Relaxed structures: P63/mmc InSe(0001) on P-3m1 AgScSe2(0001)

2 cells of InSe(0001) on 2 of AgScSe2(0001), with [11-20] along [2-1-10]; the film is strained by −3.5% and −3.5% in the plane and +2.2% along its normal. The learned potential PET-MAD placed the film on the substrate, for up to three pairs of terminations. DFT then relaxed up to 6 Å on each side of the interface, with the rest of the substrate held and the rest of the film rigid, and the same atoms of each slab alone.

The interface (8 Ag, 12 In, 8 Sc and 28 Se atoms), relaxed in r2SCAN+rVV10:
56
Lattice="-1.9425 3.3646 0 -5.8276 -3.3646 0 0 0 64" pbc="T T F"
Ag -0.022 -0.001 6.643
Se -5.79 -1.094 7.971
Se -1.976 -1.135 7.974
Sc -3.844 0.032 9.475
Sc -0.037 -0.017 9.567
Se -3.878 -2.237 11.006
Se -1.942 1.124 11.077
Ag -3.885 0 12.806
Ag 0 0 12.806
Se -5.828 -1.122 14.563
Se -1.943 -1.122 14.563
Sc -3.885 0 16.101
Sc 0 0 16.101
Se -3.885 -2.243 17.639
Se -1.943 1.121 17.639
Ag -3.885 0 19.397
Ag 0 0 19.397
Se -5.828 -1.122 21.154
Se -1.943 -1.122 21.154
Sc -3.885 0 22.692
Sc 0 0 22.692
Se -3.885 -2.243 24.23
Se -1.943 1.121 24.23
Ag -3.885 0 25.988
Ag 0 0 25.988
Se -3.878 2.241 27.698
Se -5.833 -1.131 27.765
Sc -3.851 0.013 29.222
Sc -1.974 3.34 29.309
Se -5.849 1.101 30.795
Se -1.913 1.132 30.814
Ag -3.845 0.014 32.2
Se -2.024 3.313 34.51
Se -3.972 -0.055 34.74
In -5.992 -1.22 35.942
In -3.888 2.237 35.992
In -5.913 -1.176 38.735
In -3.957 2.196 38.758
Se -3.962 -0.05 40.089
Se -2.02 3.315 40.089
Se -5.905 -1.172 43.256
Se -3.962 2.192 43.256
In -3.962 -0.051 44.601
In -2.019 3.313 44.601
In -3.969 -0.048 47.384
In -0.084 -0.048 47.384
Se -5.911 -1.171 48.728
Se -3.969 2.194 48.728
Se -3.965 -0.048 51.897
Se -2.022 3.317 51.897
In -5.907 -1.169 53.241
In -3.965 2.195 53.241
In -5.907 -1.18 56.019
In -3.964 2.184 56.019
Se -3.964 -0.059 57.363
Se -2.021 3.306 57.363

The strained slab of P63/mmc InSe(0001) alone (12 In and 12 Se atoms), relaxed in r2SCAN+rVV10:
24
Lattice="-1.9425 3.3646 0 -5.8276 -3.3646 0 0 0 35.84" pbc="T T F"
Se -3.957 -0.047 6.55
Se -2.013 3.319 6.551
In -5.9 -1.168 7.895
In -3.956 2.197 7.895
In -5.903 -1.172 10.674
In -3.96 2.193 10.674
Se -3.96 -0.05 12.015
Se -2.018 3.314 12.015
Se -5.903 -1.172 15.183
Se -3.96 2.192 15.183
In -3.96 -0.051 16.528
In -2.017 3.313 16.528
In -3.967 -0.048 19.311
In -2.024 3.316 19.311
Se -5.909 -1.171 20.655
Se -3.967 2.194 20.655
Se -3.963 -0.048 23.824
Se -2.02 3.316 23.824
In -5.906 -1.169 25.168
In -3.963 2.195 25.168
In -5.905 -1.181 27.946
In -3.962 2.184 27.946
Se -3.962 -0.059 29.29
Se -2.019 3.306 29.29
